Relaxed structures from a DFT study of Be on Si's site in Si (Fd-3m)

They can include metastable forms and reference structures, such as a clean host or a free molecule. Learned potentials proposed many of the starting structures, and made any amorphous part.

A periodic cell (BeSi255), relaxed in r2SCAN:
256
Lattice="-10.8885 10.8885 10.8885 10.8885 -10.8885 10.8885 10.8885 10.8885 -10.8885" pbc="T T T"
Si 6.804 9.527 -6.805
Si 12.29 9.484 -6.824
Si 13.663 8.099 -5.5
Si 10.906 10.868 -5.453
Si 8.164 8.161 -5.449
Si 5.441 10.889 -5.443
Si 6.804 6.806 -4.083
Si 12.284 6.786 -4.118
Si 4.081 9.53 -4.08
Si 9.538 9.516 -4.093
Si 6.806 12.249 -4.082
Si 4.081 14.972 -4.083
Si 5.442 2.724 -2.725
Si 10.888 2.721 -2.722
Si 16.327 2.721 -2.717
Si 2.721 5.445 -2.722
Si 8.163 5.442 -2.723
Si 13.615 5.43 -2.723
Si 5.441 8.168 -2.721
Si 10.902 8.158 -2.736
Si 2.718 10.894 -2.717
Si 8.168 10.887 -2.723
Si 5.441 13.616 -2.714
Si 2.722 16.335 -2.718
Si 4.085 1.364 -1.365
Si 9.527 1.361 -1.361
Si 14.972 1.358 -1.358
Si 1.361 4.083 -1.36
Si 6.804 4.082 -1.361
Si 12.25 4.08 -1.36
Si 4.081 6.805 -1.36
Si 9.536 6.798 -1.37
Si 1.359 9.528 -1.36
Si 6.806 9.529 -1.36
Si 4.08 12.259 -1.352
Si 0 -0.001 -0.001
Si 5.44 0.004 -0.003
Si 10.889 0.001 0
Si 16.331 -0.003 0.002
Si 2.723 2.721 -0.002
Si 8.165 2.722 0
Si 13.61 2.72 0.002
Si 0.003 5.445 0.004
Si 5.443 5.444 0
Si 10.889 5.442 0.002
Si 2.721 8.168 0.001
Si 8.17 8.168 -0.004
Si -0.001 10.889 0.001
Si 5.441 10.897 0.006
Si 2.718 13.63 0.018
Si 9.527 -1.358 1.36
Si 14.97 -1.362 1.363
Si 1.363 1.358 1.359
Si 6.807 1.358 1.359
Si 12.249 1.361 1.362
Si 17.692 1.361 1.36
Si -1.361 4.083 1.361
Si 4.083 4.081 1.362
Si 9.526 4.082 1.362
Si 14.971 4.084 1.36
Si 1.362 6.806 1.364
Si 6.807 6.803 1.358
Si 12.248 6.806 1.361
Si -1.361 9.528 1.363
Si 4.081 9.529 1.362
Si 9.526 9.529 1.36
Si 1.358 12.253 1.362
Si 6.794 12.264 1.371
Si -1.36 14.97 1.359
Si 4.053 15.011 1.397
Si 1.37 17.666 1.362
Si 10.884 -2.722 2.723
Si 16.331 -2.723 2.722
Si 2.731 -0.007 2.709
Si 8.169 0.004 2.726
Si 13.609 -0.001 2.723
Si 19.053 -0.002 2.72
Si 0.002 2.721 2.72
Si 5.445 2.72 2.721
Si 10.891 2.725 2.723
Si 16.332 2.721 2.722
Si -2.722 5.444 2.722
Si 2.723 5.445 2.723
Si 8.166 5.444 2.723
Si 13.611 5.445 2.723
Si 0.001 8.167 2.723
Si 5.446 8.169 2.72
Si 10.886 8.168 2.724
Si -2.725 10.885 2.723
Si 2.722 10.894 2.724
Si 8.16 10.897 2.725
Si -0.006 13.609 2.727
Si 5.427 13.644 2.739
Si 0.001 19.047 2.709
Si 5.354 -2.75 2.811
Si 2.737 16.429 2.816
Si 9.522 -4.079 4.087
Si 14.971 -4.084 4.083
Si 6.802 -1.374 4.052
Si 12.248 -1.361 4.083
Si -1.35 1.348 4.076
Si 4.086 1.351 4.079
Si 9.531 1.364 4.081
Si 14.97 1.361 4.083
Si -4.08 4.079 4.081
Si 1.361 4.082 4.084
Si 6.804 4.081 4.083
Si 12.25 4.085 4.084
Si -1.362 6.806 4.083
Si 4.083 6.805 4.082
Si 9.526 6.805 4.084
Si -4.086 9.526 4.084
Si 1.361 9.53 4.083
Si 6.803 9.529 4.084
Si -1.365 12.247 4.082
Si 4.078 12.257 4.088
Si -4.083 14.972 4.083
Si 1.37 14.977 4.056
Si -1.355 17.69 4.08
Si 10.884 -5.443 5.444
Si 16.331 -5.444 5.443
Si 5.351 -5.349 5.427
Si 8.15 -2.72 5.446
Si 13.607 -2.722 5.445
Si 5.456 -0.007 5.435
Si 10.885 -0.001 5.445
Si -2.717 2.716 5.445
Si 2.727 2.721 5.439
Si 8.167 2.721 5.443
Si 13.609 2.722 5.445
Si -5.442 5.442 5.446
Si -0.001 5.446 5.445
Si 5.443 5.445 5.443
Si 10.888 5.445 5.445
Si -2.723 8.167 5.445
Si 2.722 8.169 5.444
Si 8.165 8.168 5.444
Si -5.446 10.887 5.445
Si 0 10.892 5.445
Si 5.442 10.894 5.444
Si -2.725 13.608 5.444
Si 2.719 13.628 5.447
Si -0.001 16.319 5.439
Si 9.526 -6.804 6.808
Si 14.971 -6.803 6.804
Si 6.804 -4.111 6.795
Si 12.248 -4.084 6.806
Si 4.101 -1.406 6.763
Si 9.523 -1.365 6.802
Si 1.372 1.347 6.794
Si 6.806 1.358 6.802
Si 12.248 1.361 6.805
Si -1.361 4.081 6.806
Si 4.082 4.082 6.805
Si 9.526 4.083 6.805
Si -4.084 6.806 6.806
Si 1.359 6.806 6.806
Si 6.802 6.806 6.803
Si 12.248 6.805 6.806
Si -6.806 9.527 6.807
Si -1.361 9.529 6.804
Si 4.083 9.53 6.805
Si 9.526 9.528 6.806
Si -4.085 12.25 6.805
Si 1.364 12.255 6.801
Si 6.803 12.253 6.807
Si -1.363 14.968 6.805
Si 4.11 14.978 6.795
Si 2.73 -0.021 8.147
Si 10.888 -8.166 8.167
Si 8.17 -5.44 8.173
Si 5.457 -2.731 8.164
Si 10.886 -2.721 8.166
Si 8.166 -0.001 8.166
Si 0.001 2.718 8.164
Si 5.445 2.721 8.163
Si 10.887 2.723 8.166
Si -2.727 5.447 8.174
Si 2.72 5.446 8.167
Si 8.162 5.445 8.162
Si -5.446 8.166 8.171
Si -0.003 8.169 8.169
Si 5.442 8.168 8.165
Si 10.888 8.167 8.168
Si -8.168 10.888 8.169
Si -2.723 10.889 8.166
Si 2.721 10.892 8.165
Si 8.165 10.889 8.167
Si 9.527 -9.528 9.527
Si 6.807 -6.807 9.526
Si 4.086 -4.087 9.52
Si 9.532 -4.085 9.532
Si 1.371 -1.373 9.516
Si 6.808 -1.364 9.527
Si 4.089 1.348 9.515
Si -1.361 1.36 9.526
Si 9.527 1.361 9.527
Si -4.093 4.094 9.54
Si 1.36 4.081 9.527
Si 6.805 4.083 9.526
Si 12.246 4.084 9.528
Si -6.81 6.81 9.533
Si -1.366 6.809 9.532
Si 4.082 6.806 9.527
Si 9.522 6.804 9.523
Si -9.525 9.523 9.531
Si -4.083 9.53 9.527
Si 1.361 9.529 9.527
Si 6.803 9.528 9.527
Si 8.166 -8.167 10.89
Si 5.445 -5.446 10.888
Si 2.726 -2.727 10.889
Si 8.169 -2.723 10.89
Si 0 -0.002 10.886
Si 5.446 -0.003 10.889
Si -2.731 2.731 10.897
Si 2.72 2.715 10.882
Si 8.164 2.722 10.888
Si -0.008 5.447 10.893
Si 5.443 5.444 10.887
Si 10.881 5.448 10.884
Si -5.46 5.462 10.919
Si -8.169 8.169 10.904
Si -2.735 8.17 10.9
Si 2.721 8.167 10.888
Si 8.164 8.166 10.885
Si 6.805 -4.083 12.249
Si 4.082 -1.361 12.249
Si 1.36 1.361 12.248
Si 6.805 1.361 12.25
Si 4.085 4.079 12.245
Si 1.36 6.806 12.25
Si 6.805 6.805 12.249
Si 9.526 9.525 12.246
Si -1.374 4.093 12.259
Si -4.112 6.839 12.278
Si -6.775 9.514 12.253
Si 5.443 -2.723 13.612
Si 2.72 0.001 13.613
Si -0.008 2.728 13.613
Si 5.443 2.721 13.611
Si 2.719 5.442 13.608
Si 8.166 5.443 13.609
Si -2.753 5.462 13.625
Be -6.725 6.73 14.891
Si 4.083 -4.084 14.971
Si 1.358 -1.359 14.973
Si -1.37 1.37 14.974
Si 4.082 1.361 14.973
Si -4.119 4.122 15.001
Si 1.36 4.084 14.973
Si 2.721 -2.722 16.336
Si -0.006 0.005 16.336
Si -2.74 2.741 16.336
Si 2.721 2.722 16.333
Si 1.361 1.361 17.695

A periodic cell (BeSi255, charge -1, net moment 1 μB), relaxed in HSE06:
256
Lattice="-10.8781 10.8781 10.8781 10.8781 -10.8781 10.8781 10.8781 10.8781 -10.8781" pbc="T T T"
Si 8.159 10.876 -8.16
Si 6.8 9.518 -6.797
Si 13.649 8.103 -5.492
Si 5.439 5.44 -5.44
Si 8.162 8.155 -5.443
Si 5.439 10.879 -5.437
Si 9.52 4.08 -4.082
Si 6.8 6.8 -4.079
Si 12.269 6.787 -4.111
Si 4.077 9.52 -4.077
Si 9.528 9.512 -4.086
Si 6.799 12.239 -4.076
Si 4.078 14.958 -4.075
Si 5.437 2.721 -2.722
Si 10.878 2.719 -2.721
Si 16.311 2.719 -2.72
Si 8.159 5.437 -2.721
Si 13.606 5.426 -2.728
Si 10.895 8.149 -2.737
Si 5.439 8.16 -2.719
Si 2.719 10.882 -2.715
Si 8.164 10.876 -2.722
Si 5.439 13.602 -2.711
Si 2.721 16.319 -2.712
Si 4.081 1.361 -1.362
Si 9.519 1.36 -1.361
Si 14.959 1.358 -1.358
Si 1.359 4.079 -1.359
Si 6.799 4.08 -1.36
Si 12.24 4.08 -1.362
Si 4.078 6.799 -1.359
Si 9.526 6.797 -1.369
Si 6.799 9.522 -1.359
Si 4.075 12.246 -1.352
Si 1.358 14.957 -1.356
Si 0 -0.001 0
Si 5.433 0 0
Si 10.876 -0.001 0.001
Si 16.315 -0.002 0.002
Si 2.719 2.718 -0.001
Si 8.157 2.719 0.001
Si 13.597 2.718 -0.001
Si 0.002 5.44 0.002
Si 5.438 5.439 0
Si 10.879 5.437 -0.001
Si 2.719 8.161 0.001
Si 8.163 8.159 -0.005
Si 0 10.879 0.001
Si 5.439 10.886 0.004
Si 2.723 13.614 0.016
Si -0.001 16.322 0
Si 9.514 -1.359 1.359
Si 14.956 -1.362 1.362
Si 1.362 1.356 1.361
Si 6.8 1.356 1.358
Si 12.237 1.36 1.36
Si 17.677 1.359 1.36
Si -1.36 4.078 1.36
Si 4.079 4.077 1.361
Si 9.518 4.08 1.359
Si 14.957 4.08 1.358
Si 1.361 6.799 1.362
Si 6.801 6.799 1.357
Si 12.237 6.8 1.358
Si -1.361 9.518 1.36
Si 4.078 9.522 1.36
Si 9.517 9.522 1.359
Si 1.358 12.242 1.36
Si 6.787 12.254 1.371
Si -1.357 14.956 1.358
Si 4.043 14.996 1.398
Si 1.373 17.647 1.37
Si -1.358 20.393 1.361
Si 10.87 -2.722 2.721
Si 16.317 -2.721 2.721
Si 2.728 -0.01 2.707
Si 8.158 0 2.725
Si 13.595 -0.001 2.721
Si 0.001 2.718 2.718
Si 5.439 2.715 2.719
Si 10.88 2.722 2.721
Si 16.316 2.719 2.719
Si -2.72 5.439 2.719
Si 2.72 5.438 2.721
Si 8.158 5.439 2.72
Si 13.598 5.44 2.719
Si 0 8.16 2.721
Si 5.44 8.161 2.718
Si 10.876 8.16 2.719
Si -2.722 10.876 2.721
Si 2.721 10.885 2.721
Si 8.154 10.886 2.718
Si -0.001 13.598 2.725
Si 5.428 13.629 2.73
Si -2.716 16.317 2.719
Si 0.008 19.028 2.707
Si 5.348 -2.757 2.81
Si 2.754 16.409 2.811
Si 6.788 -1.375 4.049
Si 9.505 -4.077 4.082
Si 14.956 -4.08 4.079
Si 1.391 -1.393 4.068
Si 12.234 -1.361 4.079
Si 4.08 1.35 4.077
Si -1.351 1.35 4.078
Si 9.52 1.361 4.077
Si 14.956 1.36 4.08
Si -4.077 4.076 4.08
Si 1.359 4.077 4.081
Si 6.797 4.077 4.079
Si 12.239 4.081 4.08
Si -1.361 6.799 4.08
Si 4.079 6.799 4.079
Si 9.517 6.799 4.08
Si 1.36 9.522 4.079
Si 6.797 9.522 4.08
Si -1.362 12.236 4.077
Si 4.076 12.251 4.082
Si -4.078 14.958 4.079
Si 1.373 14.968 4.05
Si -1.351 17.675 4.078
Si 10.87 -5.437 5.437
Si 5.348 -5.348 5.403
Si 8.138 -2.72 5.439
Si 13.595 -2.719 5.439
Si 0.017 -0.019 5.429
Si 5.451 -0.01 5.43
Si 10.874 -0.001 5.44
Si -2.715 2.714 5.44
Si 2.723 2.715 5.435
Si 8.159 2.718 5.439
Si 13.597 2.72 5.441
Si -5.438 5.437 5.442
Si -0.002 5.438 5.441
Si 5.437 5.438 5.438
Si 10.878 5.44 5.441
Si -2.721 8.158 5.441
Si 2.719 8.161 5.439
Si 8.157 8.161 5.439
Si -5.441 10.877 5.441
Si 0 10.881 5.44
Si 5.437 10.885 5.437
Si -2.72 13.596 5.439
Si 2.719 13.617 5.439
Si 0.008 16.304 5.431
Si 9.514 -6.799 6.8
Si 14.956 -6.797 6.797
Si 6.788 -4.109 6.785
Si 12.234 -4.08 6.798
Si 4.09 -1.393 6.766
Si 9.51 -1.366 6.793
Si 1.365 1.349 6.792
Si 6.797 1.356 6.795
Si 12.235 1.359 6.799
Si -1.361 4.078 6.802
Si 4.077 4.077 6.799
Si 9.517 4.079 6.799
Si -4.081 6.799 6.803
Si 1.358 6.8 6.8
Si 6.796 6.799 6.797
Si 12.238 6.798 6.802
Si -6.799 9.517 6.802
Si -1.359 9.52 6.799
Si 4.079 9.522 6.798
Si 9.519 9.518 6.801
Si -4.08 12.238 6.799
Si 1.365 12.245 6.793
Si 6.798 12.242 6.8
Si 4.108 14.968 6.785
Si 5.451 -2.729 8.15
Si 2.729 -0.019 8.14
Si 10.876 -8.158 8.158
Si 8.158 -5.434 8.159
Si 13.595 -5.438 8.158
Si 10.874 -2.719 8.158
Si 8.158 -0.001 8.157
Si 0.002 2.713 8.156
Si 5.44 2.718 8.156
Si 10.878 2.72 8.16
Si -2.724 5.438 8.167
Si 2.717 5.438 8.159
Si 8.156 5.44 8.156
Si -5.442 8.156 8.166
Si -0.004 8.158 8.162
Si 5.437 8.16 8.158
Si 10.878 8.16 8.162
Si -8.161 10.877 8.162
Si -2.721 10.877 8.16
Si 2.718 10.881 8.157
Si 8.157 10.879 8.157
Si 9.519 -9.52 9.519
Si 6.8 -6.801 9.515
Si 4.08 -4.081 9.509
Si 9.52 -4.082 9.52
Si 1.365 -1.366 9.508
Si 6.797 -1.363 9.515
Si 12.235 -1.36 9.518
Si -1.362 1.361 9.52
Si 4.08 1.35 9.509
Si 9.517 1.359 9.517
Si -4.091 4.09 9.535
Si 1.355 4.078 9.519
Si 6.797 4.078 9.518
Si -6.802 6.801 9.531
Si -1.368 6.802 9.526
Si 4.078 6.799 9.519
Si 9.516 6.796 9.516
Si -9.513 9.512 9.526
Si -4.08 9.519 9.522
Si 1.359 9.52 9.517
Si 6.798 9.518 9.519
Si 8.157 -8.158 10.878
Si 5.439 -5.44 10.874
Si 2.723 -2.724 10.874
Si 8.159 -2.72 10.877
Si 0.002 -0.003 10.872
Si 5.44 -0.002 10.877
Si -2.725 2.725 10.883
Si 2.718 2.714 10.872
Si 8.158 2.72 10.879
Si -5.45 5.45 10.91
Si -0.009 5.438 10.882
Si 5.438 5.439 10.878
Si -8.159 8.159 10.898
Si -2.735 8.154 10.893
Si 2.717 8.158 10.879
Si 8.159 8.158 10.877
Si 6.797 -4.08 12.236
Si 4.077 -1.36 12.236
Si 1.355 1.361 12.237
Si 6.797 1.359 12.237
Si -1.377 4.09 12.249
Si 4.078 4.076 12.235
Si 1.355 6.799 12.239
Si 6.8 6.798 12.239
Si -6.769 9.504 12.249
Si -4.117 6.835 12.275
Si 5.437 -2.721 13.597
Si 2.717 0.001 13.597
Si -0.009 2.723 13.597
Si 5.438 2.719 13.598
Si -2.752 5.45 13.608
Si 2.716 5.437 13.596
Be -6.742 6.742 14.9
Si 4.079 -4.08 14.958
Si 1.357 -1.358 14.959
Si 6.796 -1.362 14.958
Si -1.368 1.368 14.961
Si 4.078 1.36 14.958
Si -4.118 4.117 14.993
Si 1.355 4.08 14.958
Si 2.718 -2.719 16.319
Si -0.005 0.004 16.317
Si -2.736 2.735 16.313
Si 2.717 2.72 16.317
Si 1.359 1.359 17.679

A periodic cell (BeSi255, charge -2), relaxed in HSE06:
256
Lattice="-10.8781 10.8781 10.8781 10.8781 -10.8781 10.8781 10.8781 10.8781 -10.8781" pbc="T T T"
Si 9.526 9.518 -9.519
Si 8.168 10.88 -8.156
Si 10.887 8.168 -8.148
Si 6.804 9.519 -6.8
Si 5.439 5.438 -5.437
Si 10.88 5.444 -5.438
Si 8.164 8.16 -5.438
Si 5.441 10.878 -5.44
Si 4.08 4.078 -4.074
Si 9.52 4.082 -4.08
Si 14.959 4.084 -4.081
Si 6.802 6.801 -4.08
Si 12.247 6.811 -4.089
Si 4.08 9.519 -4.08
Si 9.53 9.527 -4.089
Si 6.804 12.239 -4.081
Si 5.436 2.717 -2.71
Si 10.878 2.718 -2.72
Si 16.317 2.721 -2.72
Si 2.718 5.437 -2.714
Si 8.157 5.437 -2.717
Si 13.596 5.444 -2.722
Si 5.438 8.158 -2.72
Si 10.881 8.161 -2.723
Si 8.164 10.877 -2.722
Si 5.441 13.597 -2.72
Si 2.72 16.317 -2.72
Si 9.515 1.364 -1.357
Si 14.957 1.36 -1.36
Si 6.799 4.08 -1.352
Si 12.238 4.082 -1.362
Si 4.084 6.796 -1.357
Si 9.521 6.801 -1.362
Si 1.36 9.515 -1.358
Si 6.802 9.519 -1.362
Si 4.079 12.238 -1.36
Si 4.074 17.679 -1.357
Si 4.079 1.36 -1.342
Si 1.369 4.07 -1.348
Si 0.009 0.011 0.009
Si 5.436 0.002 0.027
Si 10.872 -0.002 0.002
Si 16.319 0 0
Si 2.722 2.717 0.027
Si 8.149 2.708 0.009
Si 13.595 2.719 0
Si 0.003 5.436 0.003
Si 5.428 5.429 0.009
Si 10.875 5.437 0.002
Si 2.718 8.153 0.002
Si 8.156 8.155 0.002
Si 0 10.879 0
Si 5.439 10.876 0
Si 2.719 13.6 0
Si 0.001 16.32 0.002
Si 9.506 -1.351 1.369
Si 14.956 -1.359 1.361
Si 4.043 -1.33 1.39
Si 1.39 1.324 1.39
Si 6.768 1.395 1.39
Si 12.233 1.361 1.361
Si 17.682 1.358 1.361
Si 4.115 4.049 1.39
Si -1.348 4.07 1.369
Si 9.51 4.079 1.359
Si 14.958 4.078 1.361
Si 1.369 6.786 1.369
Si 6.799 6.791 1.359
Si 12.238 6.8 1.357
Si -1.358 9.515 1.36
Si 4.08 9.513 1.361
Si 9.52 9.519 1.357
Si 1.36 12.237 1.361
Si 6.797 12.238 1.361
Si 4.078 14.962 1.361
Si 1.359 17.684 1.359
Si 5.437 -2.692 2.722
Si 10.872 -2.718 2.718
Si 16.319 -2.719 2.719
Si 8.131 0.002 2.722
Si 13.595 0 2.72
Si 0.027 2.717 2.722
Si 10.868 2.717 2.722
Si 16.319 2.719 2.72
Si -2.714 5.437 2.718
Si 2.722 5.411 2.722
Si 8.149 5.429 2.73
Si 13.595 5.438 2.719
Si 5.436 8.148 2.722
Si 0.002 8.153 2.718
Si 10.878 8.158 2.72
Si 2.72 10.875 2.72
Si 8.158 10.876 2.719
Si 0 13.6 2.719
Si 5.438 13.6 2.72
Si -2.72 16.317 2.72
Si 2.722 16.327 2.722
Si 2.808 0.088 2.808
Si 5.35 2.631 2.808
Si 1.389 -1.33 4.043
Si 6.768 4.049 4.043
Si 4.079 -4.061 4.079
Si 9.515 -4.077 4.084
Si 14.957 -4.08 4.079
Si 12.233 -1.359 4.081
Si 6.768 -1.33 4.115
Si -1.342 1.36 4.079
Be 4.079 1.359 4.079
Si 9.5 1.36 4.079
Si 14.957 1.359 4.079
Si 1.39 4.049 4.115
Si -4.075 4.078 4.081
Si 12.233 4.078 4.078
Si -1.357 6.796 4.084
Si 4.079 6.78 4.079
Si 9.515 6.796 4.074
Si -4.081 9.519 4.08
Si 1.361 9.513 4.081
Si 6.797 9.513 4.078
Si -1.36 12.238 4.079
Si 4.079 12.238 4.079
Si 1.361 14.962 4.078
Si -1.358 17.679 4.074
Si 5.436 -5.429 5.436
Si 10.878 -5.439 5.438
Si 2.722 -2.692 5.437
Si 8.149 -2.71 5.428
Si 13.595 -2.719 5.439
Si 0.027 0.002 5.437
Si 10.868 0.002 5.436
Si 5.35 0.088 5.351
Si 2.808 2.631 5.35
Si -2.71 2.717 5.436
Si 8.131 2.717 5.437
Si 13.595 2.719 5.438
Si -5.437 5.438 5.439
Si 0.009 5.429 5.428
Si 5.437 5.411 5.437
Si 10.872 5.437 5.44
Si 2.722 8.148 5.436
Si -2.72 8.158 5.438
Si 8.156 8.153 5.44
Si -5.44 10.878 5.441
Si 0 10.876 5.439
Si 5.438 10.875 5.438
Si -2.72 13.597 5.441
Si 2.72 13.6 5.438
Si 9.52 -6.8 6.802
Si 6.799 -4.072 6.799
Si 12.238 -4.081 6.802
Si 9.51 -1.361 6.799
Si 4.115 -1.33 6.769
Si 6.768 1.324 6.769
Si 1.39 1.395 6.769
Si 12.233 1.358 6.797
Si 4.043 4.049 6.768
Si -1.352 4.08 6.799
Si 9.506 4.07 6.79
Si 14.956 4.078 6.798
Si -4.08 6.801 6.802
Si 1.359 6.791 6.799
Si 6.789 6.786 6.79
Si 12.235 6.797 6.798
Si -6.801 9.519 6.804
Si -1.362 9.519 6.802
Si 4.078 9.513 6.797
Si 9.516 9.515 6.798
Si -4.081 12.239 6.804
Si 1.36 12.238 6.798
Si 6.797 12.237 6.798
Si 5.428 -2.71 8.149
Si 2.722 0.002 8.131
Si 8.149 0.011 8.149
Si 0.009 2.708 8.149
Si 5.436 2.717 8.131
Si 2.73 5.429 8.149
Si 10.88 -8.158 8.164
Si 8.157 -5.436 8.157
Si 10.875 -2.718 8.157
Si 13.595 0 8.158
Si 10.872 2.721 8.156
Si -2.717 5.437 8.157
Si 8.156 5.436 8.156
Si -5.438 8.16 8.164
Si 0.001 8.155 8.157
Si 5.44 8.153 8.156
Si 10.88 8.16 8.162
Si -8.157 10.88 8.168
Si -2.722 10.877 8.164
Si 2.719 10.876 8.158
Si 8.158 10.879 8.158
Si 6.802 -6.8 9.52
Si 4.084 -4.077 9.516
Si 9.521 -4.082 9.521
Si 1.369 -1.351 9.506
Si 6.799 -1.361 9.51
Si -1.357 1.364 9.516
Si 4.079 1.36 9.5
Si 9.515 1.355 9.516
Si -4.08 4.082 9.52
Si 1.359 4.079 9.51
Si 6.789 4.07 9.506
Si 12.235 4.079 9.516
Si -1.363 6.801 9.521
Si 4.074 6.796 9.516
Si 9.515 6.796 9.516
Si -9.519 9.518 9.526
Si -4.089 9.527 9.531
Si 1.356 9.519 9.52
Si 6.798 9.515 9.516
Si 9.521 12.233 9.521
Si 8.164 -8.158 10.88
Si 5.438 -5.439 10.878
Si 2.718 -2.718 10.872
Si 8.156 -2.718 10.875
Si 0.002 -0.002 10.872
Si 5.436 0.002 10.868
Si -2.72 2.718 10.878
Si 2.722 2.717 10.868
Si 8.156 2.721 10.872
Si -5.438 5.444 10.88
Si 0.002 5.437 10.875
Si 5.44 5.437 10.872
Si -8.148 8.168 10.887
Si -2.723 8.161 10.881
Si 2.72 8.158 10.878
Si 8.161 8.16 10.88
Si 6.802 -4.081 12.238
Si 4.08 -1.359 12.233
Si 1.361 1.361 12.233
Si 6.797 1.358 12.233
Si -1.362 4.082 12.238
Si 4.078 4.078 12.233
Si 9.516 4.079 12.235
Si -4.089 6.811 12.247
Si 1.356 6.801 12.238
Si 6.798 6.797 12.235
Si 5.439 -2.719 13.595
Si 2.72 0 13.595
Si 8.158 0 13.595
Si 0 2.719 13.595
Si 5.438 2.719 13.595
Si -2.722 5.444 13.596
Si 2.719 5.438 13.595
Si 4.079 -4.08 14.957
Si 1.36 -1.359 14.956
Si -1.36 1.36 14.957
Si 4.079 1.359 14.957
Si -4.081 4.084 14.959
Si 1.361 4.078 14.958
Si 6.797 4.078 14.956
Si 2.719 -2.719 16.319
Si 0 0 16.319
Si -2.72 2.721 16.317
Si 2.72 2.719 16.32
Si 1.361 1.358 17.682
